Relaxed surfaces of RaCu2O4 (P4/mnc)

Miller indices refer to the conventional cell with roughly a = 6.6 Å, c = 5.3 Å. A slab's termination, or an adsorbate's site, needn't be the most stable one. Unless it was free, the lattice is the bulk crystal's, which may come from another functional.

A (100) slab (8 Cu, 16 O and 4 Ra atoms), relaxed in r2SCAN+U with the first 14 atoms held:
28
Lattice="5.3421 0 0 0 6.6158 0 0 0 27.5913" pbc="T T F"
O 1.336 5.742 11.268
O 4.007 5.742 11.268
Cu 0 0 12.142
Cu 2.671 0 12.142
Ra 2.671 3.308 12.142
O 1.336 0.874 13.015
O 4.007 0.874 13.015
O 1.336 4.182 14.576
O 4.007 4.182 14.576
Ra 0 0 15.45
Cu 0 3.308 15.45
Cu 2.671 3.308 15.45
O 1.336 2.434 16.323
O 4.007 2.434 16.323
O 1.325 4.324 8.219
O 4.017 4.324 8.219
Cu 0 3.317 8.935
Cu 2.671 3.309 8.86
Ra 0 6.562 8.905
O 1.352 2.314 9.639
O 3.99 2.314 9.639
O 1.319 5.622 17.952
O 4.023 5.622 17.952
Cu 0 0.001 18.731
Cu 2.671 0.009 18.656
Ra 2.671 3.254 18.686
O 1.346 1.016 19.373
O 3.996 1.016 19.373

A (112) slab (20 Cu, 40 O and 10 Ra atoms), relaxed in r2SCAN+U with the first 28 atoms held:
70
Lattice="9.3562 0 0 0 10.7739 0 0 0 26.9052" pbc="T T F"
Cu 2.339 0.618 11.439
Cu 7.017 0.618 11.439
Cu 2.339 6.005 11.439
Cu 7.017 6.005 11.439
O 2.339 2.353 11.986
O 7.017 7.74 11.986
O 5.781 1.28 12.599
O 8.253 1.28 12.599
Ra 4.678 3.973 12.599
O 1.103 6.667 12.599
O 3.575 6.667 12.599
Ra 4.678 9.36 12.599
O 2.339 0.207 13.212
O 7.017 5.594 13.212
Cu 2.339 1.942 13.759
Cu 7.017 1.942 13.759
Cu 2.339 7.329 13.759
Cu 7.017 7.329 13.759
O 2.339 3.677 14.306
O 7.017 9.064 14.306
O 5.781 2.604 14.919
O 8.253 2.604 14.919
Ra 0 5.298 14.919
O 1.103 7.991 14.919
O 3.575 7.991 14.919
Ra 0 10.685 14.919
O 2.339 1.531 15.531
O 7.017 6.918 15.531
Ra 4.389 1.818 7.98
Ra 4.968 7.205 7.98
O 2.135 3.384 8.221
O 7.221 8.77 8.221
O 4.654 4.453 8.333
O 4.702 9.84 8.333
O 6.579 2.707 9.09
O 2.778 8.094 9.09
Cu 2.966 4.587 9.217
Cu 6.39 9.974 9.217
Cu 6.2 4.401 9.455
Cu 3.156 9.788 9.455
O 2.681 0.838 9.672
O 6.675 6.225 9.672
Ra 0.037 2.733 10.032
Ra 9.319 8.12 10.032
O 1.401 5.142 10.113
O 7.955 10.529 10.113
O 5.563 0.171 10.46
O 3.793 5.558 10.46
O 7.187 4.262 10.995
O 2.17 9.649 10.995
Cu 2.442 3.269 16.081
Cu 6.915 8.656 16.081
Cu 7.023 2.972 16.188
Cu 2.334 8.359 16.188
O 2.474 5.018 16.613
O 6.882 10.405 16.613
Ra 4.3 0.774 17.178
Ra 5.056 6.161 17.178
O 8.236 3.403 17.473
O 1.12 8.79 17.473
O 5.86 3 17.621
O 3.496 8.387 17.621
O 2.641 2.87 17.848
O 6.716 8.257 17.848
Cu 2.404 4.569 18.418
Cu 6.952 9.956 18.418
Cu 7.308 2.244 18.495
Cu 2.048 7.631 18.495
O 6.982 0.706 19.312
O 2.375 6.093 19.312

A (301) slab (24 Cu, 48 O and 12 Ra atoms), relaxed in r2SCAN+U with the first 44 atoms held:
84
Lattice="6.6158 0 0 0 17.3382 0 0 0 30.785" pbc="T T F"
Cu 0 1.151 12.335
Cu 3.308 9.82 12.335
O 4.182 8.253 12.633
O 5.742 16.922 12.633
O 0.874 5.188 13.056
O 2.434 13.857 13.056
Cu 0 3.62 13.354
Ra 3.308 3.62 13.354
Ra 0 12.289 13.354
Cu 3.308 12.289 13.354
O 5.742 2.052 13.652
O 4.182 10.721 13.652
O 0.874 7.657 14.075
O 2.434 16.326 14.075
Cu 0 6.089 14.373
Cu 3.308 14.758 14.373
O 5.742 4.521 14.671
O 4.182 13.19 14.671
O 2.434 1.457 15.094
O 0.874 10.126 15.094
Cu 0 8.558 15.393
Ra 3.308 8.558 15.393
Ra 0 17.227 15.393
Cu 3.308 17.227 15.393
O 5.742 6.99 15.691
O 4.182 15.659 15.691
O 2.434 3.926 16.114
O 0.874 12.595 16.114
Cu 3.308 2.358 16.412
Cu 0 11.027 16.412
O 4.182 0.79 16.71
O 5.742 9.459 16.71
O 2.434 6.395 17.133
O 0.874 15.064 17.133
Ra 0 4.827 17.431
Cu 3.308 4.827 17.431
Cu 0 13.496 17.431
Ra 3.308 13.496 17.431
O 4.182 3.259 17.729
O 5.742 11.928 17.729
O 0.874 0.195 18.152
O 2.434 8.864 18.152
Cu 3.308 7.296 18.45
Cu 0 15.965 18.45
O 1.709 1.426 8.421
O 2.235 3.876 9.12
Cu 1.695 17.286 9.413
Cu 2.933 2.23 9.476
Ra 6.38 2.925 9.452
O 3.476 0.494 9.769
O 1.401 15.639 10.076
O 2.254 6.354 10.194
Cu 3.201 4.817 10.31
O 0.206 0.474 10.618
O 4.012 3.186 10.621
O 2.309 8.815 11.194
Ra 3.716 15.556 11.348
Cu 0.14 16.082 11.335
Cu 3.264 7.288 11.382
O 4.265 5.743 11.481
Ra 0.033 7.41 11.456
O 6.183 14.47 11.829
O 0.87 2.731 12.025
O 2.39 11.361 12.11
O 5.698 14.424 18.675
O 4.178 5.716 18.76
O 2.875 11.315 18.956
Ra 3.341 1.037 19.329
O 0.958 2.705 19.304
Cu 6.572 1.159 19.403
Ra 0.408 10.229 19.437
Cu 3.448 9.703 19.451
O 5.617 16.97 19.591
O 0.704 5.262 20.164
O 3.514 7.974 20.167
Cu 6.509 3.63 20.475
O 5.562 2.094 20.591
O 4.709 10.147 20.709
O 0.168 7.953 21.016
Ra 3.072 5.522 21.333
Cu 6.241 6.217 21.309
Cu 5.003 8.499 21.372
O 5.543 4.571 21.666
O 5.017 7.021 22.364

A (301) slab (36 Cu, 72 O and 18 Ra atoms), relaxed in r2SCAN+U with the first 46 atoms held:
126
Lattice="6.6158 0 0 0 17.3382 0 0 0 36.9003" pbc="T T F"
Cu 0 8.558 15.393
Ra 3.308 8.558 15.393
Ra 0 17.227 15.393
Cu 3.308 17.227 15.393
O 5.742 6.99 15.691
O 4.182 15.659 15.691
O 2.434 3.926 16.114
O 0.874 12.595 16.114
Cu 3.308 2.358 16.412
Cu 0 11.027 16.412
O 4.182 0.79 16.71
O 5.742 9.459 16.71
O 2.434 6.395 17.133
O 0.874 15.064 17.133
Ra 0 4.827 17.431
Cu 3.308 4.827 17.431
Cu 0 13.496 17.431
Ra 3.308 13.496 17.431
O 4.182 3.259 17.729
O 5.742 11.928 17.729
O 0.874 0.195 18.152
O 2.434 8.864 18.152
Cu 3.308 7.296 18.45
Cu 0 15.965 18.45
O 4.182 5.728 18.748
O 5.742 14.397 18.748
O 0.874 2.664 19.171
O 2.434 11.333 19.171
Cu 0 1.096 19.469
Ra 3.308 1.096 19.469
Ra 0 9.765 19.469
Cu 3.308 9.765 19.469
O 4.182 8.197 19.767
O 5.742 16.866 19.767
O 0.874 5.133 20.191
O 2.434 13.802 20.191
Cu 0 3.565 20.489
Cu 3.308 12.234 20.489
O 5.742 1.997 20.787
O 4.182 10.666 20.787
O 0.874 7.602 21.21
O 2.434 16.271 21.21
Cu 0 6.034 21.508
Ra 3.308 6.034 21.508
Ra 0 14.703 21.508
Cu 3.308 14.703 21.508
O 1.246 1.6 8.592
O 2.168 3.935 9.072
Ra 6.169 3.398 9.35
Cu 2.656 2.239 9.513
Cu 1.185 0.149 9.637
O 2.998 0.455 9.804
O 2.269 6.361 10.148
O 1.012 15.788 10.239
Cu 3.151 4.793 10.293
O 6.111 0.498 10.45
O 3.855 3.104 10.627
O 2.36 8.791 11.163
Cu 3.321 7.263 11.319
O 4.291 5.692 11.412
Ra 3.35 15.572 11.384
Cu 6.328 16.213 11.419
Ra 0.077 7.455 11.459
O 0.452 2.793 11.812
Cu 6.014 1.303 12.123
O 5.958 14.617 12.087
O 2.362 11.291 12.229
Cu 3.332 9.77 12.332
O 4.294 8.221 12.535
O 5.313 17.065 12.686
O 0.765 5.201 12.991
O 2.407 13.743 13.206
Cu 6.446 3.662 13.289
Ra 3.148 3.597 13.362
Ra 0.006 12.485 13.354
Cu 3.301 12.187 13.483
O 4.278 10.662 13.616
O 5.599 2.115 13.687
O 0.878 7.637 14.079
O 2.416 16.274 14.112
Cu 6.58 6.088 14.37
Cu 3.301 14.706 14.444
O 5.687 4.536 14.683
O 4.188 13.141 14.774
O 2.425 1.46 15.095
O 0.89 10.113 15.118
O 5.733 4.463 21.805
O 4.198 13.148 21.783
O 0.88 10.12 22.126
O 2.379 1.386 22.217
Cu 6.609 8.555 22.456
Cu 3.272 17.173 22.53
O 5.724 6.987 22.788
O 4.185 15.625 22.821
O 2.291 3.807 23.213
O 0.97 12.599 23.284
Cu 6.609 11.074 23.417
Ra 6.456 2.326 23.538
Ra 3.314 10.776 23.546
Cu 3.139 2.26 23.612
O 5.715 9.518 23.694
O 4.073 0.722 23.91
O 2.005 6.196 24.214
O 0.986 15.04 24.365
Cu 0.024 13.491 24.568
O 5.67 11.971 24.671
Cu 2.706 4.62 24.778
O 2.65 8.644 24.813
O 3.759 3.13 25.089
Ra 3.384 15.806 25.441
O 0.983 0.231 25.488
Cu 3.02 7.048 25.482
Ra 0.042 7.689 25.516
Cu 0.013 15.998 25.581
O 5.668 14.47 25.737
O 0.547 2.818 26.274
O 2.803 5.424 26.451
Cu 6.459 1.13 26.608
O 4.32 7.473 26.661
O 5.577 16.9 26.752
O 6.306 5.468 27.096
Cu 4.492 5.774 27.264
Cu 5.964 3.684 27.387
Ra 2.861 2.524 27.551
O 5.476 1.988 27.828
O 4.554 4.323 28.308

A (102) slab (20 Cu, 40 O and 10 Ra atoms), relaxed in r2SCAN+U with the first 28 atoms held:
70
Lattice="6.6158 0 0 0 14.2694 0 0 0 27.7199" pbc="T T F"
O 2.434 3.31 11.675
O 2.434 10.445 11.675
Cu 0 6.067 12.002
Ra 3.308 6.067 12.002
Cu 0 13.202 12.002
O 4.182 1.69 12.329
O 4.182 8.824 12.329
O 0.874 0.243 12.914
O 0.874 7.378 12.914
Cu 3.308 3 13.241
Ra 0 10.135 13.241
Cu 3.308 10.135 13.241
O 5.742 5.757 13.568
O 5.742 12.892 13.568
O 2.434 4.31 14.152
O 2.434 11.445 14.152
Cu 0 7.067 14.479
Cu 0 14.202 14.479
Ra 3.308 14.202 14.479
O 4.182 2.69 14.806
O 4.182 9.824 14.806
O 0.874 1.243 15.39
O 0.874 8.378 15.39
Ra 0 4 15.718
Cu 3.308 4 15.718
Cu 3.308 11.135 15.718
O 5.742 6.757 16.045
O 5.742 13.892 16.045
O 5.976 4.344 8.15
O 1.161 6.346 8.092
Ra 6.295 8.752 8.232
O 0.995 11.139 8.533
Cu 4.589 3.42 8.664
Cu 2.496 7.235 8.921
O 2.899 3.173 9.199
O 2.18 9.061 9.227
O 5.117 10.644 9.27
O 4.756 1.774 9.426
Cu 0.173 5.424 9.361
Ra 3.132 12.306 9.636
O 4.026 7.664 9.822
Cu 6.448 11.744 9.765
O 0.781 13.313 10.368
O 0.955 6.525 10.545
Cu 3.568 2.373 10.68
Cu 3.268 9.09 10.734
O 5.872 4.789 10.873
Ra 0.259 2.018 10.968
O 5.468 12.055 11.257
O 2.16 12.282 16.463
O 2.564 5.279 16.847
Ra 3.567 8.049 16.752
Cu 6.576 0.977 16.986
Cu 0.261 7.695 17.04
O 4.263 3.542 17.175
O 4.088 11.024 17.351
O 0.718 2.403 17.898
Cu 3.14 12.593 17.955
Ra 6.44 12.03 18.084
O 1.448 8.293 18.294
Cu 3.481 4.643 18.359
O 1.809 13.693 18.45
O 5.488 1.006 18.493
O 6.207 6.894 18.52
Cu 5.803 2.832 18.799
Cu 1.281 6.647 19.056
O 4.303 13.198 19.187
Ra 2.988 1.315 19.488
O 4.469 3.722 19.628
O 2.668 5.724 19.57

A (001) slab (8 Cu, 16 O and 4 Ra atoms), relaxed in r2SCAN+U with the first 10 atoms held:
28
Lattice="6.6158 0 0 0 6.6158 0 0 0 26.6043" pbc="T T F"
Cu 3.308 0 11.967
Cu 0 3.308 11.967
Ra 3.308 3.308 11.967
O 2.434 0.874 13.302
O 5.742 2.434 13.302
O 0.874 4.182 13.302
O 4.182 5.742 13.302
Ra 0 0 14.638
Cu 3.308 0 14.638
Cu 0 3.308 14.638
O 4.537 1.711 8.448
Ra 0.648 1.876 8.843
O 5.937 6.33 9.255
Cu 4.261 0.411 9.589
Cu 5.755 4.787 10.191
O 2.734 1.02 10.514
O 5.492 2.96 10.599
O 0.871 4.192 10.596
O 4.005 5.495 10.592
O 2.184 0.348 16.005
O 0.697 4.429 16.012
O 4.179 5.732 16.008
O 6.042 2.288 16.09
Cu 2.447 5.137 16.413
Cu 0.954 2.896 17.015
O 2.629 3.593 17.35
Ra 3.956 1.432 17.762
O 1.229 1.597 18.156

A (112) slab (20 Cu, 40 O and 10 Ra atoms), relaxed in r2SCAN+U with the first 22 atoms held:
70
Lattice="9.3562 0 0 0 10.7739 0 0 0 27.5179" pbc="T T F"
O 7.017 4.269 12.052
O 2.339 9.656 12.052
Cu 2.339 0.618 12.599
Cu 7.017 0.618 12.599
Cu 2.339 6.005 12.599
Cu 7.017 6.005 12.599
O 2.339 2.353 13.146
O 7.017 7.74 13.146
O 5.781 1.28 13.759
O 8.253 1.28 13.759
Ra 4.678 3.973 13.759
O 1.103 6.667 13.759
O 3.575 6.667 13.759
Ra 4.678 9.36 13.759
O 2.339 0.207 14.372
O 7.017 5.594 14.372
Cu 2.339 1.942 14.919
Cu 7.017 1.942 14.919
Cu 2.339 7.329 14.919
Cu 7.017 7.329 14.919
O 2.339 3.677 15.466
O 7.017 9.064 15.466
O 7.408 5.511 8.56
Cu 8.94 4.45 8.746
Cu 7.699 7.284 8.943
O 4.285 10.251 9.027
O 1.197 3.81 9.06
O 3.637 4.274 9.087
O 5.455 9.486 9.06
Ra 4.501 6.796 9.182
O 8.023 9.006 9.279
Ra 4.878 2.092 9.64
O 7.694 3.274 9.574
O 2.676 8.22 10.079
Cu 2.324 4.659 10.24
Cu 7.115 4.829 10.287
Cu 6.832 9.964 10.263
Cu 3.044 9.932 10.414
O 2.703 0.982 10.834
O 6.766 6.502 10.861
O 5.731 0.072 11.428
O 1.082 5.282 11.448
O 3.558 5.285 11.439
O 8.162 10.67 11.385
Ra 0.113 2.562 11.517
Ra 0.188 8.192 11.485
Ra 0.188 5.141 16.033
Ra 0.113 10.772 16
O 5.731 2.488 16.09
O 8.162 2.664 16.133
O 3.558 8.049 16.079
O 1.082 8.052 16.07
O 2.703 1.577 16.684
O 6.766 6.832 16.657
Cu 3.044 3.401 17.104
Cu 7.115 8.504 17.231
Cu 6.832 3.37 17.255
Cu 2.324 8.674 17.278
O 2.676 5.113 17.439
Ra 4.878 0.467 17.878
O 7.694 10.06 17.944
O 8.023 4.327 18.239
Ra 4.501 6.537 18.336
O 3.637 9.059 18.431
O 4.285 3.083 18.491
O 5.455 3.848 18.458
O 1.197 9.523 18.458
Cu 7.699 6.049 18.575
Cu 8.94 8.883 18.772
O 7.408 7.822 18.958

A (101) slab (12 Cu, 24 O and 6 Ra atoms), relaxed in r2SCAN+U with the first 16 atoms held:
42
Lattice="6.6158 0 0 0 8.5034 0 0 0 28.3889" pbc="T T F"
O 5.742 2.62 12.116
O 4.182 6.871 12.116
Cu 0 4.139 12.606
Cu 3.308 8.39 12.606
O 2.434 1.406 13.097
O 0.874 5.657 13.097
O 4.182 0.046 14.194
O 5.742 4.298 14.194
Ra 0 1.565 14.685
Cu 3.308 1.565 14.685
Cu 0 5.817 14.685
Ra 3.308 5.817 14.685
O 2.434 3.084 15.175
O 0.874 7.335 15.175
O 4.182 1.724 16.273
O 5.742 5.976 16.273
O 5.798 7.772 7.734
Cu 4.341 6.889 8.259
Cu 6.569 0.681 8.453
O 2.611 6.961 8.82
O 0.964 2.065 9.028
O 4.446 5.622 9.652
O 5.611 0.961 10.014
Cu 6.613 2.398 10.533
Ra 3.247 2.537 10.548
Cu 3.378 6.871 10.463
Ra 0.151 6.738 10.622
O 0.888 3.926 11.02
O 2.403 8.285 11.054
Cu 3.235 3.233 16.788
Cu 0.063 7.499 16.775
O 0.994 0.532 17.115
O 2.186 4.655 17.15
O 4.111 3.624 18.331
O 5.854 7.866 18.355
Cu 3.184 5.229 18.566
Cu 0.176 0.895 18.68
Ra 3.376 0.373 18.761
Ra 6.495 4.864 18.872
O 2.084 6.607 18.855
O 0.903 2.243 19.422
O 4.187 6.042 19.767

A (101) slab (12 Cu, 24 O and 6 Ra atoms), relaxed in r2SCAN+U with the first 16 atoms held:
42
Lattice="6.6158 0 0 0 8.5034 0 0 0 28.3889" pbc="T T F"
O 5.742 2.62 12.116
O 4.182 6.871 12.116
Cu 0 4.139 12.606
Cu 3.308 8.39 12.606
O 2.434 1.406 13.097
O 0.874 5.657 13.097
O 4.182 0.046 14.194
O 5.742 4.298 14.194
Ra 0 1.565 14.685
Cu 3.308 1.565 14.685
Cu 0 5.817 14.685
Ra 3.308 5.817 14.685
O 2.434 3.084 15.175
O 0.874 7.335 15.175
O 4.182 1.724 16.273
O 5.742 5.976 16.273
O 5.76 7.816 7.664
Cu 4.322 6.939 8.235
Cu 6.54 0.69 8.444
O 2.6 6.959 8.821
O 0.951 2.061 9.025
O 4.484 5.68 9.62
O 5.621 0.937 10.036
Cu 6.612 2.39 10.537
Ra 3.24 2.516 10.549
Cu 3.39 6.887 10.454
Ra 0.168 6.741 10.626
O 0.886 3.921 11.018
O 2.404 8.29 11.053
Cu 3.236 3.238 16.786
Cu 0.068 7.496 16.778
O 0.986 0.54 17.112
O 2.189 4.662 17.136
O 4.111 3.653 18.323
O 5.848 7.874 18.351
Cu 3.189 5.271 18.532
Cu 0.173 0.897 18.679
Ra 3.372 0.367 18.76
O 2.051 6.629 18.776
Ra 6.502 4.844 18.864
O 0.904 2.242 19.427
O 4.21 6.083 19.72
